Relaxed structures from a DFT study of the etch step (*N)SiF3 + CHF3(g) → *N(CHF2) + SiF4(g) (CHF3 breaking the last Si-N back bond; once the site has reacted with 2 HF) on β-Si3N4(0001) with 6.0 F and 6.0 NH per nm²

They can include metastable forms and reference structures, such as a clean host or a free molecule. Learned potentials proposed many of the starting structures, and made any amorphous part.

A slab (CF10H30N60Si44), relaxed in r2SCAN+rVV10 with the first 60 atoms held:
145
Lattice="13.1581 0 0 -6.5791 11.3953 0 0 0 25" pbc="T T F"
H 10.91 0.98 6
H 6.86 1.36 6
H 1.97 1.46 6
H 4.33 4.77 6
H 0.28 5.16 6
H 8.55 5.26 6
H -2.25 8.57 6
H 6.86 8.96 6
H 1.97 9.06 6
H 4.55 1.87 6.36
H -0.66 2.73 6.36
H 9.27 3 6.36
H -2.03 5.66 6.36
H 5.92 6.52 6.36
H 2.69 6.8 6.36
H 4.55 9.46 6.36
H -0.66 10.32 6.36
H -3.89 10.6 6.36
N 8.77 0 7.2
Si 10.49 0.21 7.2
Si 7.73 1.38 7.2
Si 1.52 2.21 7.2
N -0.2 2.39 7.2
N 4.61 2.43 7.2
N 8.75 2.78 7.2
N 2.19 3.8 7.2
Si 3.91 4.01 7.2
Si 1.15 5.18 7.2
Si 8.1 6.01 7.2
N -1.97 6.22 7.2
N 6.38 6.19 7.2
N 2.17 6.58 7.2
N 8.768 7.6 7.2
Si -2.67 7.81 7.2
Si 7.73 8.98 7.2
Si 1.52 9.8 7.2
N -0.2 9.99 7.2
N 4.61 10.02 7.2
N -4.41 10.38 7.2
N 4.39 0 8.65
N 10.98 1.02 8.65
N 1.97 1.37 8.65
N 6.78 1.41 8.65
Si 5.06 1.59 8.65
Si -1.15 2.42 8.65
Si 9.25 3.59 8.65
N -2.19 3.8 8.65
N 4.41 4.82 8.65
N 0.2 5.2 8.65
N 8.55 5.17 8.65
Si -1.52 5.39 8.65
Si 5.43 6.22 8.65
Si 2.67 7.38 8.65
N 4.39 7.6 8.65
N -2.17 8.62 8.65
N 1.97 8.97 8.65
N 6.78 9 8.65
Si 5.06 9.19 8.65
Si -1.15 10.02 8.65
Si -3.91 11.18 8.65
N 8.77 0.002 10.102
Si 10.485 0.202 10.09
Si 7.74 1.389 10.092
Si 1.499 2.209 10.094
N -0.225 2.393 10.099
N 4.636 2.421 10.106
N 8.755 2.799 10.107
Si 3.915 3.999 10.107
Si 1.16 5.177 10.108
Si 8.09 6.008 10.093
N -1.936 6.22 10.111
N 6.361 6.183 10.104
N 2.175 6.588 10.1
N -4.382 7.593 10.107
Si -2.664 7.8 10.094
Si 7.743 8.98 10.092
Si 1.513 9.81 10.09
N -0.213 9.982 10.104
N 4.622 10.015 10.103
N -4.388 10.374 10.101
N 2.199 3.794 10.153
N 10.947 1.026 11.53
N 2.02 1.341 11.454
N 6.797 1.372 11.537
N 8.578 5.203 11.537
N -2.204 8.63 11.536
N 2.001 8.995 11.53
N 6.804 8.998 11.543
Si 5.081 1.584 11.566
Si -1.176 2.416 11.561
Si 9.246 3.609 11.572
N 4.366 4.831 11.563
N 0.239 5.148 11.572
Si -1.485 5.389 11.579
Si 5.422 6.217 11.57
Si 2.669 7.402 11.558
Si 5.082 9.194 11.569
Si -1.143 9.996 11.574
Si -3.889 11.178 11.566
N -2.193 3.811 11.667
N 4.39 7.604 11.665
N -2.171 11.382 11.691
H 2.194 1.972 12.226
N 4.599 2.49 12.937
N 8.693 2.745 12.947
N 6.462 6.209 12.924
N -1.977 6.301 12.942
N 2.134 6.528 12.925
N 4.616 10.102 12.943
Si 10.461 0.232 12.979
Si 7.732 1.351 12.98
N -0.202 2.4 12.96
Si 1.151 5.151 13.045
Si 8.142 6.039 12.975
Si -2.682 7.833 12.98
Si 7.735 8.967 12.991
Si 1.561 9.807 12.981
N -0.125 9.929 12.95
N -4.458 10.371 12.981
H 0.248 1.51 13.136
Si 3.98 4.061 13.052
N -4.373 7.621 13.139
N 2.193 11.393 13.131
N 2.295 3.927 13.523
H 4.702 1.987 13.81
H -0.699 2.672 13.797
H 9.123 3.036 13.816
H -1.927 5.79 13.815
H 6.004 6.45 13.793
H 2.647 6.761 13.768
H 4.632 9.577 13.809
H -0.587 10.185 13.814
H -3.836 10.476 13.775
H 1.987 1.907 14.157
F 0.118 5.247 14.246
F 8.624 5.213 14.25
F -2.224 8.686 14.25
F 2.077 8.987 14.245
F 10.92 1.04 14.274
F 6.767 1.329 14.25
F 4.616 4.893 14.252
F 6.77 8.936 14.26
C 2.102 2.931 14.524
F 3.217 2.891 15.35
F 1.063 3.192 15.345

A slab (CF10H30N60Si44), relaxed in r2SCAN+rVV10 with the first 60 atoms held:
145
Lattice="13.1581 0 0 -6.5791 11.3953 0 0 0 25" pbc="T T F"
H 10.91 0.98 6
H 6.86 1.36 6
H 1.97 1.46 6
H 4.33 4.77 6
H 0.28 5.16 6
H 8.55 5.26 6
H -2.25 8.57 6
H 6.86 8.96 6
H 1.97 9.06 6
H 4.55 1.87 6.36
H -0.66 2.73 6.36
H 9.27 3 6.36
H -2.03 5.66 6.36
H 5.92 6.52 6.36
H 2.69 6.8 6.36
H 4.55 9.46 6.36
H -0.66 10.32 6.36
H -3.89 10.6 6.36
N 8.77 0 7.2
Si 10.49 0.21 7.2
Si 7.73 1.38 7.2
Si 1.52 2.21 7.2
N -0.2 2.39 7.2
N 4.61 2.43 7.2
N 8.75 2.78 7.2
N 2.19 3.8 7.2
Si 3.91 4.01 7.2
Si 1.15 5.18 7.2
Si 8.1 6.01 7.2
N -1.97 6.22 7.2
N 6.38 6.19 7.2
N 2.17 6.58 7.2
N 8.768 7.6 7.2
Si -2.67 7.81 7.2
Si 7.73 8.98 7.2
Si 1.52 9.8 7.2
N -0.2 9.99 7.2
N 4.61 10.02 7.2
N -4.41 10.38 7.2
N 4.39 0 8.65
N 10.98 1.02 8.65
N 1.97 1.37 8.65
N 6.78 1.41 8.65
Si 5.06 1.59 8.65
Si -1.15 2.42 8.65
Si 9.25 3.59 8.65
N -2.19 3.8 8.65
N 4.41 4.82 8.65
N 0.2 5.2 8.65
N 8.55 5.17 8.65
Si -1.52 5.39 8.65
Si 5.43 6.22 8.65
Si 2.67 7.38 8.65
N 4.39 7.6 8.65
N -2.17 8.62 8.65
N 1.97 8.97 8.65
N 6.78 9 8.65
Si 5.06 9.19 8.65
Si -1.15 10.02 8.65
Si -3.91 11.18 8.65
N 8.771 0.002 10.1
Si 10.486 0.201 10.09
Si 7.739 1.388 10.091
Si 1.502 2.209 10.098
N -0.224 2.397 10.101
N 4.638 2.421 10.106
N 8.754 2.798 10.106
Si 3.916 3.997 10.105
Si 1.161 5.178 10.103
Si 8.091 6.007 10.093
N -1.939 6.22 10.11
N 6.361 6.182 10.105
N 2.175 6.589 10.101
N -4.382 7.592 10.106
Si -2.664 7.8 10.095
Si 7.743 8.978 10.092
Si 1.511 9.812 10.09
N -0.215 9.983 10.105
N 4.623 10.014 10.104
N -4.388 10.372 10.101
N 2.199 3.796 10.154
N 10.947 1.026 11.532
N 2.016 1.343 11.456
N 6.797 1.368 11.535
N 8.577 5.201 11.537
N -2.202 8.627 11.538
N 1.999 8.998 11.53
N 6.802 8.983 11.541
Si 5.081 1.582 11.568
Si -1.174 2.417 11.561
Si 9.243 3.606 11.571
N 4.369 4.828 11.561
N 0.234 5.152 11.564
Si -1.49 5.388 11.577
Si 5.422 6.217 11.57
Si 2.666 7.406 11.558
Si 5.083 9.191 11.569
Si -1.147 9.998 11.576
Si -3.897 11.18 11.568
N -2.197 3.811 11.665
N 4.387 7.602 11.668
N -2.176 11.385 11.692
H 2.15 1.934 12.268
N 4.625 2.493 12.945
N 8.689 2.744 12.945
N 6.46 6.2 12.927
N -1.965 6.301 12.947
N 2.116 6.54 12.926
N 4.618 10.1 12.943
Si 10.461 0.229 12.978
Si 7.728 1.349 12.981
N -0.223 2.43 12.978
Si 3.99 4.051 13.043
Si 1.152 5.151 13.023
Si 8.14 6.034 12.975
Si -2.681 7.833 12.984
Si 7.735 8.96 12.989
Si 1.558 9.808 12.981
N -0.128 9.931 12.951
N -4.468 10.362 12.969
N -4.372 7.613 13.139
N 2.193 11.393 13.128
H 0.319 1.594 13.156
N 2.296 3.918 13.494
H 4.577 1.935 13.79
H -0.798 2.612 13.791
H 9.098 3.052 13.818
H -1.945 5.779 13.814
H 6.002 6.445 13.795
H 2.644 6.756 13.765
H 4.64 9.577 13.81
H -0.592 10.184 13.815
H -3.948 10.581 13.81
F 8.628 5.207 14.248
F 2.073 8.989 14.247
F 10.916 1.033 14.278
F 6.774 1.324 14.256
F 4.599 4.892 14.252
F 0.153 5.181 14.269
F -2.221 8.676 14.257
F 6.771 8.928 14.259
F 2.185 1.751 14.36
C 2.031 3.119 14.62
H 1.037 3.251 15.032
F 2.945 3.336 15.622

A slab (CF10H30N60Si44), relaxed in r2SCAN+rVV10 with the first 60 atoms held:
145
Lattice="13.1581 0 0 -6.5791 11.3953 0 0 0 25" pbc="T T F"
H 10.91 0.98 6
H 6.86 1.36 6
H 1.97 1.46 6
H 4.33 4.77 6
H 0.28 5.16 6
H 8.55 5.26 6
H -2.25 8.57 6
H 6.86 8.96 6
H 1.97 9.06 6
H 4.55 1.87 6.36
H -0.66 2.73 6.36
H 9.27 3 6.36
H -2.03 5.66 6.36
H 5.92 6.52 6.36
H 2.69 6.8 6.36
H 4.55 9.46 6.36
H -0.66 10.32 6.36
H -3.89 10.6 6.36
N 8.77 0 7.2
Si 10.49 0.21 7.2
Si 7.73 1.38 7.2
Si 1.52 2.21 7.2
N -0.2 2.39 7.2
N 4.61 2.43 7.2
N 8.75 2.78 7.2
N 2.19 3.8 7.2
Si 3.91 4.01 7.2
Si 1.15 5.18 7.2
Si 8.1 6.01 7.2
N -1.97 6.22 7.2
N 6.38 6.19 7.2
N 2.17 6.58 7.2
N 8.768 7.6 7.2
Si -2.67 7.81 7.2
Si 7.73 8.98 7.2
Si 1.52 9.8 7.2
N -0.2 9.99 7.2
N 4.61 10.02 7.2
N -4.41 10.38 7.2
N 4.39 0 8.65
N 10.98 1.02 8.65
N 1.97 1.37 8.65
N 6.78 1.41 8.65
Si 5.06 1.59 8.65
Si -1.15 2.42 8.65
Si 9.25 3.59 8.65
N -2.19 3.8 8.65
N 4.41 4.82 8.65
N 0.2 5.2 8.65
N 8.55 5.17 8.65
Si -1.52 5.39 8.65
Si 5.43 6.22 8.65
Si 2.67 7.38 8.65
N 4.39 7.6 8.65
N -2.17 8.62 8.65
N 1.97 8.97 8.65
N 6.78 9 8.65
Si 5.06 9.19 8.65
Si -1.15 10.02 8.65
Si -3.91 11.18 8.65
N 8.772 0.002 10.103
Si 10.488 0.203 10.092
Si 7.74 1.388 10.091
Si 1.498 2.207 10.099
N -0.226 2.397 10.101
N 4.637 2.423 10.103
N 8.753 2.799 10.106
Si 3.913 3.997 10.103
Si 1.159 5.178 10.106
Si 8.091 6.006 10.094
N -1.939 6.22 10.109
N 6.361 6.182 10.105
N 2.176 6.587 10.099
N -4.383 7.591 10.106
Si -2.665 7.8 10.094
Si 7.743 8.978 10.092
Si 1.512 9.811 10.09
N -0.215 9.982 10.105
N 4.623 10.015 10.103
N -4.387 10.37 10.1
N 2.198 3.796 10.158
N 10.952 1.026 11.534
N 2.014 1.34 11.455
N 6.796 1.37 11.535
N 8.569 5.198 11.539
N -2.207 8.629 11.537
N 1.999 8.995 11.53
N 6.8 8.983 11.54
Si 5.079 1.579 11.56
Si -1.172 2.419 11.569
Si 9.243 3.606 11.572
N 4.37 4.832 11.56
N 0.235 5.153 11.568
Si -1.491 5.388 11.577
Si 5.423 6.221 11.569
Si 2.667 7.402 11.556
Si 5.082 9.194 11.568
Si -1.147 9.996 11.575
Si -3.898 11.179 11.567
N -2.198 3.811 11.663
N 4.388 7.604 11.667
N -2.176 11.383 11.69
H 2.109 1.921 12.279
N 4.611 2.492 12.932
N 8.69 2.742 12.945
N 6.451 6.192 12.934
N -1.983 6.3 12.94
N 2.133 6.522 12.918
N 4.615 10.099 12.943
Si 10.464 0.232 12.981
Si 7.728 1.348 12.98
N -0.214 2.455 12.974
Si 3.982 4.054 13.032
Si 1.144 5.146 13.038
Si 8.135 6.032 12.978
Si -2.69 7.833 12.981
Si 7.731 8.963 12.99
Si 1.559 9.807 12.98
N -0.128 9.929 12.951
N -4.469 10.362 12.969
N -4.381 7.613 13.14
N 2.193 11.392 13.131
H 0.319 1.627 13.206
N 2.298 3.925 13.537
H 4.566 1.92 13.766
H -0.718 2.746 13.8
H 9.126 3.029 13.813
H -1.942 5.786 13.811
H 5.999 6.47 13.795
H 2.642 6.758 13.762
H 4.631 9.574 13.808
H -0.593 10.174 13.815
H -3.954 10.585 13.813
F 0.127 5.269 14.25
F 2.073 8.983 14.245
F 10.919 1.037 14.277
F 6.767 1.325 14.252
F 4.603 4.82 14.293
F 8.619 5.207 14.253
F -2.227 8.675 14.255
F 6.766 8.929 14.259
F 2.195 1.735 14.374
C 2.21 3.11 14.691
H 3.067 3.222 15.364
F 1.092 3.298 15.419
